Relaxed structures from a DFT study of TiCl4 adsorbed on fluorinated α-Al2O3(1-102), with 8.2 terminal F and 8.2 bridging F per nm²

They can include metastable forms and reference structures, such as a clean host or a free molecule. Learned potentials proposed many of the starting structures, and made any amorphous part.

A slab (Al60Cl4F40O70Ti), relaxed in r2SCAN+rVV10 with the first 60 atoms held:
175
Lattice="10.7983 0 0 0.6738 11.2722 0 0 0 33" pbc="T T F"
F 8.85 0.266 5
F 0.411 1.904 5.001
F 4.666 2.52 5.001
F 7.024 4.159 5.001
F 0.482 4.775 5.001
F 2.84 6.413 5.001
F 7.095 7.029 5
F 9.453 8.667 5.001
F 2.911 9.284 5.001
F 5.269 10.922 5.001
F 1.98 0.335 6.452
F 6.678 0.714 6.452
F 8.594 2.59 6.452
F 2.493 2.968 6.452
F 4.409 4.844 6.452
F 9.107 5.222 6.452
F 11.023 7.099 6.452
F 4.922 7.477 6.452
F 6.838 9.353 6.452
F 0.738 9.731 6.452
Al 8.525 0.551 6.565
Al 0.829 1.789 6.566
Al 4.34 2.805 6.566
Al 7.442 4.043 6.566
Al 10.954 5.06 6.566
Al 3.258 6.297 6.566
Al 6.769 7.314 6.565
Al 9.871 8.552 6.565
Al 2.585 9.569 6.565
Al 5.686 10.806 6.566
O 10.213 0.896 7.395
O 4.372 1.134 7.395
O 6.029 3.15 7.395
O 10.986 3.389 7.395
O 1.844 5.405 7.395
O 6.801 5.643 7.395
O 8.458 7.659 7.395
O 2.617 7.898 7.395
O 4.273 9.914 7.395
O 9.231 10.152 7.395
Al 2.865 0.33 8.176
Al 6.187 1.45 8.176
Al 9.479 2.585 8.176
Al 2.002 3.704 8.176
Al 5.295 4.839 8.176
Al 8.616 5.959 8.176
Al 1.11 7.094 8.176
Al 4.431 8.213 8.176
Al 7.724 9.348 8.176
Al 11.045 10.468 8.176
O 8.004 1.367 8.489
O 1.796 1.802 8.488
O 3.819 3.622 8.489
O 8.411 4.057 8.489
O 10.433 5.876 8.489
O 4.226 6.311 8.489
O 6.248 8.13 8.489
O 10.84 8.565 8.489
O 2.063 10.385 8.489
O 6.655 10.82 8.489
O 5.484 1.725 9.849
O 10.1 2.153 9.843
O 1.726 6.67 9.85
O 1.315 3.981 9.85
O 5.91 4.42 9.852
O 7.917 6.238 9.851
O 3.738 8.493 9.854
O 8.336 8.919 9.851
O 10.348 10.736 9.851
O 4.144 11.175 9.854
Al 8.588 0.925 10.195
Al 1.113 2.058 10.198
Al 4.405 3.185 10.193
Al 7.726 4.3 10.191
Al 11.024 5.431 10.191
Al 3.537 6.553 10.192
Al 6.835 7.692 10.186
Al 10.156 8.809 10.189
Al 2.646 9.955 10.194
Al 5.956 11.082 10.191
O 7.089 0.09 10.912
O 1.23 0.348 10.93
O 2.919 2.349 10.917
O 7.832 2.589 10.857
O 9.53 4.605 10.897
O 3.668 4.857 10.926
O 5.346 6.865 10.922
O 10.271 7.109 10.918
O 1.157 9.11 10.92
O 6.09 9.371 10.921
Al 6.379 1.768 11.636
Al 9.651 2.882 11.6
Al 5.491 5.152 11.627
Al 8.773 6.258 11.632
Al 1.276 7.395 11.634
Al 4.593 8.537 11.619
Al 7.897 9.665 11.613
Al 11.195 10.795 11.637
Al 3.018 0.664 11.661
Al 2.17 4.005 11.665
O 4.839 0.544 11.979
O 9.437 0.954 11.969
O 0.669 2.796 11.975
O 5.287 3.227 11.971
O 7.294 5.052 11.998
O 1.09 5.486 11.968
O 3.097 7.313 11.978
O 7.696 7.737 11.977
O 9.701 9.538 11.978
O 3.512 9.991 11.98
O 8.914 3.122 13.198
O 6.934 1.321 13.345
O 2.809 3.587 13.335
O 4.801 5.434 13.341
O 9.362 5.86 13.34
O 7.215 9.911 13.347
O 1.004 10.291 13.337
O 2.339 0.904 13.388
O 0.599 7.637 13.354
O 5.178 8.121 13.352
Al 5.458 0.142 13.637
Al 4.575 3.475 13.623
Al 0.371 5.691 13.649
Al 3.697 6.899 13.641
Al 6.987 7.991 13.625
Al 10.308 9.076 13.628
Al 2.828 10.265 13.642
Al 8.835 1.387 13.737
Al 1.099 2.445 13.745
Al 8.003 4.531 13.682
O 10.579 1.431 14.384
O 4.743 1.808 14.438
O 6.399 3.832 14.421
O 0.642 4.105 14.389
O 4.63 10.588 14.431
O 9.583 10.773 14.433
O 2.252 6.108 14.458
O 7.112 6.38 14.461
O 8.811 8.306 14.48
O 2.979 8.58 14.451
Al 5.698 5.424 15.074
Al 8.115 9.941 15.086
Al 11.306 11.104 15.068
Al 3.28 0.956 15.177
Al 6.454 2.157 15.223
Al 2.223 4.406 15.212
Al 8.838 6.556 15.228
Al 1.555 7.651 15.236
Al 4.666 8.933 15.239
F 6.318 0.07 15.397
F 8.185 1.861 15.399
F 2.154 2.38 15.402
F 4.13 4.273 15.371
F 8.673 4.753 15.387
F 10.69 6.511 15.396
F 4.619 6.881 15.39
F 6.543 8.811 15.402
F 11.193 9.118 15.389
F 2.284 10.953 15.412
F 3.671 0.771 16.76
F 6.077 2.532 16.786
F 2.009 4.652 16.824
F 6.081 5.346 16.776
F 1.924 7.612 16.83
F 4.428 9.12 16.846
F 8.605 9.976 16.786
F 10.889 11.263 16.791
Cl 8.455 6.994 17.327
Al 9.692 10.724 17.978
F 8.271 0.78 18.551
Ti 6.692 5.208 18.628
F 10.324 9.535 18.888
Cl 8.379 3.94 19.008
Cl 4.979 4.078 19.271
Cl 6.641 6.854 20.033

A slab (Al60Cl4F40O70Ti), relaxed in r2SCAN+rVV10 with the first 60 atoms held:
175
Lattice="10.7983 0 0 0.6738 11.2722 0 0 0 33" pbc="T T F"
F 8.85 0.266 5
F 0.411 1.904 5.001
F 4.666 2.52 5.001
F 7.024 4.159 5.001
F 0.482 4.775 5.001
F 2.84 6.413 5.001
F 7.095 7.029 5
F 9.453 8.667 5.001
F 2.911 9.284 5.001
F 5.269 10.922 5.001
F 1.98 0.335 6.452
F 6.678 0.714 6.452
F 8.594 2.59 6.452
F 2.493 2.968 6.452
F 4.409 4.844 6.452
F 9.107 5.222 6.452
F 11.023 7.099 6.452
F 4.922 7.477 6.452
F 6.838 9.353 6.452
F 0.738 9.731 6.452
Al 8.525 0.551 6.565
Al 0.829 1.789 6.566
Al 4.34 2.805 6.566
Al 7.442 4.043 6.566
Al 10.954 5.06 6.566
Al 3.258 6.297 6.566
Al 6.769 7.314 6.565
Al 9.871 8.552 6.565
Al 2.585 9.569 6.565
Al 5.686 10.806 6.566
O 10.213 0.896 7.395
O 4.372 1.134 7.395
O 6.029 3.15 7.395
O 10.986 3.389 7.395
O 1.844 5.405 7.395
O 6.801 5.643 7.395
O 8.458 7.659 7.395
O 2.617 7.898 7.395
O 4.273 9.914 7.395
O 9.231 10.152 7.395
Al 2.865 0.33 8.176
Al 6.187 1.45 8.176
Al 9.479 2.585 8.176
Al 2.002 3.704 8.176
Al 5.295 4.839 8.176
Al 8.616 5.959 8.176
Al 1.11 7.094 8.176
Al 4.431 8.213 8.176
Al 7.724 9.348 8.176
Al 11.045 10.468 8.176
O 8.004 1.367 8.489
O 1.796 1.802 8.488
O 3.819 3.622 8.489
O 8.411 4.057 8.489
O 10.433 5.876 8.489
O 4.226 6.311 8.489
O 6.248 8.13 8.489
O 10.84 8.565 8.489
O 2.063 10.385 8.489
O 6.655 10.82 8.489
O 5.485 1.725 9.85
O 10.099 2.154 9.842
O 1.315 3.981 9.848
O 1.726 6.67 9.848
O 8.337 8.918 9.85
O 5.91 4.419 9.853
O 7.917 6.237 9.851
O 3.737 8.492 9.852
O 10.347 10.738 9.851
O 4.146 11.176 9.852
Al 8.585 0.928 10.196
Al 1.112 2.06 10.197
Al 4.408 3.186 10.194
Al 7.723 4.299 10.19
Al 11.025 5.43 10.189
Al 3.538 6.548 10.191
Al 6.834 7.69 10.185
Al 10.156 8.808 10.188
Al 2.646 9.956 10.192
Al 5.957 11.083 10.191
O 7.089 0.088 10.91
O 1.23 0.35 10.925
O 2.919 2.349 10.911
O 7.831 2.59 10.858
O 9.53 4.607 10.898
O 3.668 4.855 10.923
O 5.346 6.862 10.92
O 10.272 7.109 10.919
O 1.156 9.11 10.918
O 6.09 9.37 10.918
Al 6.377 1.77 11.64
Al 9.649 2.884 11.602
Al 5.489 5.15 11.637
Al 8.773 6.255 11.627
Al 1.28 7.396 11.629
Al 4.589 8.535 11.611
Al 7.895 9.664 11.609
Al 11.194 10.802 11.626
Al 3.022 0.667 11.655
Al 2.175 4.002 11.661
O 4.841 0.542 11.978
O 9.434 0.958 11.969
O 0.667 2.797 11.97
O 5.288 3.227 11.978
O 7.295 5.053 12.001
O 1.094 5.485 11.964
O 3.097 7.306 11.975
O 7.697 7.735 11.973
O 9.699 9.541 11.976
O 3.511 9.991 11.97
O 8.907 3.132 13.2
O 6.938 1.313 13.342
O 2.807 3.579 13.328
O 4.806 5.423 13.349
O 9.372 5.865 13.339
O 5.172 8.121 13.335
O 7.218 9.903 13.346
O 1.003 10.298 13.323
O 2.341 0.903 13.38
O 0.601 7.64 13.355
Al 5.465 0.144 13.639
Al 4.581 3.497 13.642
Al 0.391 5.683 13.641
Al 3.711 6.874 13.637
Al 6.968 7.987 13.611
Al 10.312 9.084 13.617
Al 2.834 10.266 13.628
Al 8.826 1.398 13.738
Al 1.111 2.448 13.736
Al 7.976 4.526 13.691
O 10.579 1.441 14.372
O 4.747 1.806 14.443
O 6.395 3.825 14.449
O 0.643 4.103 14.388
O 2.971 8.581 14.426
O 4.635 10.583 14.418
O 9.588 10.78 14.447
O 2.244 6.106 14.458
O 7.122 6.384 14.452
O 8.819 8.303 14.469
Al 11.314 11.11 15.033
Al 8.86 6.56 15.125
Al 8.12 9.938 15.076
Al 3.287 0.953 15.169
Al 2.22 4.402 15.227
Al 5.732 5.423 15.201
Al 1.559 7.662 15.207
Al 4.656 8.915 15.213
Al 6.444 2.165 15.259
F 6.324 0.043 15.397
F 8.182 1.874 15.399
F 2.151 2.374 15.402
F 4.093 4.256 15.377
F 8.689 4.79 15.396
F 10.68 6.526 15.402
F 4.599 6.906 15.37
F 6.52 8.78 15.394
F 11.196 9.142 15.38
F 2.289 10.942 15.388
F 10.363 0.07 16.803
F 3.627 0.737 16.762
F 6.053 2.362 16.841
F 1.937 4.668 16.825
F 6.118 5.363 16.799
F 1.878 7.656 16.82
F 4.339 9.149 16.805
F 8.572 9.788 16.754
Cl 8.541 6.907 17.408
F 10.578 9.12 18.233
Al 11.037 10.753 18.438
Ti 8.513 8.92 18.611
Cl 6.424 9.325 18.815
Cl 8.431 0.013 19.28
F 1.571 11.161 19.26
Cl 8.973 8.012 20.522

A slab (Al60Cl4F40O70Ti), relaxed in r2SCAN+rVV10 with the first 60 atoms held:
175
Lattice="10.7983 0 0 0.6738 11.2722 0 0 0 33" pbc="T T F"
F 8.85 0.266 5
F 0.411 1.904 5.001
F 4.666 2.52 5.001
F 7.024 4.159 5.001
F 0.482 4.775 5.001
F 2.84 6.413 5.001
F 7.095 7.029 5
F 9.453 8.667 5.001
F 2.911 9.284 5.001
F 5.269 10.922 5.001
F 1.98 0.335 6.452
F 6.678 0.714 6.452
F 8.594 2.59 6.452
F 2.493 2.968 6.452
F 4.409 4.844 6.452
F 9.107 5.222 6.452
F 11.023 7.099 6.452
F 4.922 7.477 6.452
F 6.838 9.353 6.452
F 0.738 9.731 6.452
Al 8.525 0.551 6.565
Al 0.829 1.789 6.566
Al 4.34 2.805 6.566
Al 7.442 4.043 6.566
Al 10.954 5.06 6.566
Al 3.258 6.297 6.566
Al 6.769 7.314 6.565
Al 9.871 8.552 6.565
Al 2.585 9.569 6.565
Al 5.686 10.806 6.566
O 10.213 0.896 7.395
O 4.372 1.134 7.395
O 6.029 3.15 7.395
O 10.986 3.389 7.395
O 1.844 5.405 7.395
O 6.801 5.643 7.395
O 8.458 7.659 7.395
O 2.617 7.898 7.395
O 4.273 9.914 7.395
O 9.231 10.152 7.395
Al 2.865 0.33 8.176
Al 6.187 1.45 8.176
Al 9.479 2.585 8.176
Al 2.002 3.704 8.176
Al 5.295 4.839 8.176
Al 8.616 5.959 8.176
Al 1.11 7.094 8.176
Al 4.431 8.213 8.176
Al 7.724 9.348 8.176
Al 11.045 10.468 8.176
O 8.004 1.367 8.489
O 1.796 1.802 8.488
O 3.819 3.622 8.489
O 8.411 4.057 8.489
O 10.433 5.876 8.489
O 4.226 6.311 8.489
O 6.248 8.13 8.489
O 10.84 8.565 8.489
O 2.063 10.385 8.489
O 6.655 10.82 8.489
O 5.483 1.723 9.849
O 10.1 2.15 9.843
O 5.909 4.419 9.85
O 7.917 6.239 9.848
O 1.73 6.67 9.85
O 8.335 8.92 9.85
O 1.316 3.98 9.85
O 3.739 8.497 9.855
O 10.349 10.736 9.852
O 4.142 11.177 9.857
Al 8.587 0.924 10.195
Al 1.111 2.058 10.198
Al 4.409 3.185 10.194
Al 7.724 4.298 10.19
Al 11.023 5.429 10.187
Al 3.542 6.553 10.193
Al 6.834 7.693 10.186
Al 10.154 8.809 10.188
Al 2.645 9.958 10.195
Al 5.956 11.083 10.191
O 7.088 0.087 10.91
O 1.23 0.35 10.937
O 2.918 2.351 10.922
O 7.832 2.586 10.856
O 9.53 4.601 10.885
O 3.669 4.857 10.925
O 5.347 6.866 10.923
O 10.274 7.11 10.915
O 1.158 9.111 10.924
O 6.088 9.373 10.92
Al 6.38 1.766 11.639
Al 9.641 2.884 11.601
Al 5.496 5.151 11.632
Al 8.77 6.256 11.621
Al 1.283 7.393 11.627
Al 4.593 8.542 11.62
Al 7.891 9.664 11.616
Al 11.193 10.795 11.639
Al 3.021 0.666 11.665
Al 2.176 4.006 11.659
O 4.838 0.542 11.985
O 9.435 0.955 11.974
O 0.666 2.798 11.974
O 5.292 3.224 11.97
O 7.293 5.05 11.992
O 1.089 5.484 11.964
O 3.104 7.314 11.98
O 7.696 7.737 11.971
O 9.698 9.539 11.975
O 3.509 9.996 11.989
O 8.905 3.133 13.2
O 6.939 1.309 13.337
O 2.825 3.599 13.337
O 4.82 5.418 13.347
O 9.361 5.854 13.304
O 0.998 10.29 13.348
O 2.33 0.919 13.4
O 0.599 7.646 13.353
O 5.185 8.124 13.354
O 7.216 9.9 13.352
Al 5.471 0.141 13.645
Al 4.617 3.496 13.635
Al 11.124 5.666 13.622
Al 3.743 6.875 13.63
Al 7.002 7.979 13.627
Al 10.284 9.084 13.626
Al 8.814 1.399 13.739
Al 1.078 2.426 13.731
Al 8.003 4.559 13.697
Al 2.826 10.269 13.653
O 10.562 1.437 14.387
O 4.747 1.81 14.441
O 6.4 3.822 14.446
O 0.643 4.096 14.377
O 2.269 6.102 14.41
O 4.624 10.59 14.435
O 9.588 10.751 14.447
O 7.129 6.374 14.463
O 8.812 8.303 14.485
O 2.967 8.578 14.453
Al 2.267 4.386 15.081
Al 1.524 7.637 15.105
Al 8.115 9.928 15.116
Al 11.3 11.114 15.068
Al 3.287 0.97 15.175
Al 5.759 5.421 15.207
Al 4.671 8.923 15.228
Al 6.442 2.173 15.277
Al 8.805 6.578 15.339
F 6.313 0.048 15.393
F 8.172 1.856 15.406
F 2.16 2.426 15.419
F 4.084 4.252 15.385
F 8.714 4.772 15.384
F 10.72 6.499 15.371
F 4.601 6.889 15.375
F 6.53 8.812 15.424
F 11.234 9.078 15.426
F 2.27 10.956 15.411
F 1.957 4.848 16.722
F 10.211 0.011 16.785
F 3.602 0.758 16.77
F 6.008 2.379 16.841
F 6.076 5.315 16.811
F 1.95 7.368 16.769
F 4.309 9.083 16.821
F 8.623 10.015 16.812
Cl 8.539 7.091 17.359
Al 9.911 10.389 17.973
F 10.814 9.067 18.298
Ti 2.22 6.143 18.368
Cl 3.821 4.808 18.936
F 8.651 0.134 19.092
Cl 0.391 5.467 19.28
Cl 2.765 7.876 19.541

A slab (Al60F40O70), relaxed in r2SCAN+rVV10 with the first 60 atoms held:
170
Lattice="10.7983 0 0 0.6738 11.2722 0 0 0 29" pbc="T T F"
F 8.85 0.266 5
F 0.411 1.904 5.001
F 4.666 2.52 5.001
F 7.024 4.159 5.001
F 0.482 4.775 5.001
F 2.84 6.413 5.001
F 7.095 7.029 5
F 9.453 8.667 5.001
F 2.911 9.284 5.001
F 5.269 10.922 5.001
F 1.98 0.335 6.452
F 6.678 0.714 6.452
F 8.594 2.59 6.452
F 2.493 2.968 6.452
F 4.409 4.844 6.452
F 9.107 5.222 6.452
F 11.023 7.099 6.452
F 4.922 7.477 6.452
F 6.838 9.353 6.452
F 0.738 9.731 6.452
Al 8.525 0.551 6.565
Al 0.829 1.789 6.566
Al 4.34 2.805 6.566
Al 7.442 4.043 6.566
Al 10.954 5.06 6.566
Al 3.258 6.297 6.566
Al 6.769 7.314 6.565
Al 9.871 8.552 6.565
Al 2.585 9.569 6.565
Al 5.686 10.806 6.566
O 10.213 0.896 7.395
O 4.372 1.134 7.395
O 6.029 3.15 7.395
O 10.986 3.389 7.395
O 1.844 5.405 7.395
O 6.801 5.643 7.395
O 8.458 7.659 7.395
O 2.617 7.898 7.395
O 4.273 9.914 7.395
O 9.231 10.152 7.395
Al 2.865 0.33 8.176
Al 6.187 1.45 8.176
Al 9.479 2.585 8.176
Al 2.002 3.704 8.176
Al 5.295 4.839 8.176
Al 8.616 5.959 8.176
Al 1.11 7.094 8.176
Al 4.431 8.213 8.176
Al 7.724 9.348 8.176
Al 11.045 10.468 8.176
O 8.004 1.367 8.489
O 1.796 1.802 8.488
O 3.819 3.622 8.489
O 8.411 4.057 8.489
O 10.433 5.876 8.489
O 4.226 6.311 8.489
O 6.248 8.13 8.489
O 10.84 8.565 8.489
O 2.063 10.385 8.489
O 6.655 10.82 8.489
O 10.099 2.153 9.844
O 1.316 3.977 9.848
O 1.727 6.671 9.847
O 5.485 1.725 9.851
O 5.911 4.419 9.852
O 7.915 6.239 9.851
O 3.736 8.494 9.854
O 8.337 8.918 9.851
O 10.347 10.736 9.853
O 4.144 11.176 9.854
Al 8.586 0.927 10.197
Al 1.113 2.06 10.198
Al 4.409 3.186 10.195
Al 7.722 4.292 10.187
Al 11.03 5.427 10.187
Al 3.538 6.549 10.193
Al 6.829 7.695 10.186
Al 10.158 8.811 10.189
Al 2.645 9.96 10.195
Al 5.955 11.082 10.192
O 7.088 0.088 10.909
O 1.229 0.352 10.928
O 2.92 2.348 10.916
O 7.831 2.588 10.861
O 9.531 4.604 10.893
O 3.669 4.855 10.923
O 5.345 6.863 10.92
O 10.274 7.109 10.914
O 1.156 9.112 10.921
O 6.089 9.369 10.921
Al 6.375 1.768 11.643
Al 9.651 2.88 11.605
Al 5.486 5.153 11.639
Al 8.772 6.255 11.605
Al 1.279 7.4 11.629
Al 4.581 8.54 11.614
Al 7.899 9.667 11.611
Al 11.196 10.802 11.637
Al 3.018 0.667 11.666
Al 2.182 3.996 11.666
O 4.838 0.543 11.981
O 9.435 0.957 11.973
O 0.668 2.798 11.979
O 5.29 3.231 11.982
O 7.297 5.049 11.999
O 1.105 5.483 11.954
O 3.093 7.309 11.982
O 7.701 7.737 11.978
O 9.702 9.538 11.983
O 3.505 9.996 11.979
O 8.911 3.125 13.206
O 6.937 1.31 13.338
O 2.81 3.588 13.336
O 4.806 5.431 13.349
O 9.402 5.847 13.304
O 5.16 8.128 13.331
O 7.215 9.904 13.349
O 1.003 10.298 13.336
O 2.336 0.908 13.392
O 0.59 7.629 13.362
Al 5.458 0.153 13.646
Al 4.582 3.51 13.649
Al 0.44 5.682 13.63
Al 3.711 6.885 13.65
Al 6.937 8.009 13.601
Al 10.328 9.098 13.631
Al 2.83 10.272 13.648
Al 8.821 1.387 13.746
Al 7.954 4.497 13.678
Al 1.102 2.447 13.752
O 10.57 1.438 14.392
O 4.745 1.816 14.443
O 0.643 4.11 14.396
O 7.133 6.401 14.416
O 4.629 10.588 14.432
O 9.58 10.77 14.443
O 6.397 3.834 14.456
O 2.227 6.109 14.462
O 8.828 8.307 14.504
O 2.973 8.588 14.452
Al 8.897 6.539 14.936
Al 8.106 9.942 15.085
Al 11.301 11.119 15.089
Al 3.286 0.964 15.185
Al 5.75 5.44 15.223
Al 6.43 2.173 15.284
Al 2.221 4.401 15.251
Al 1.568 7.667 15.252
Al 4.646 8.934 15.268
F 6.314 0.053 15.398
F 8.165 1.868 15.405
F 2.152 2.388 15.407
F 4.113 4.284 15.393
F 8.68 4.844 15.399
F 4.607 6.912 15.373
F 6.536 8.788 15.394
F 11.203 9.122 15.387
F 2.272 10.958 15.416
F 10.61 6.56 15.465
F 3.644 0.757 16.768
F 6.011 2.435 16.841
F 1.942 4.673 16.841
F 6.267 5.48 16.782
F 1.954 7.6 16.834
F 8.573 9.882 16.786
F 10.848 11.225 16.805
F 4.412 9.169 16.863
Al 9.813 10.384 17.98
F 10.511 8.963 18.355
F 8.503 0.218 18.979
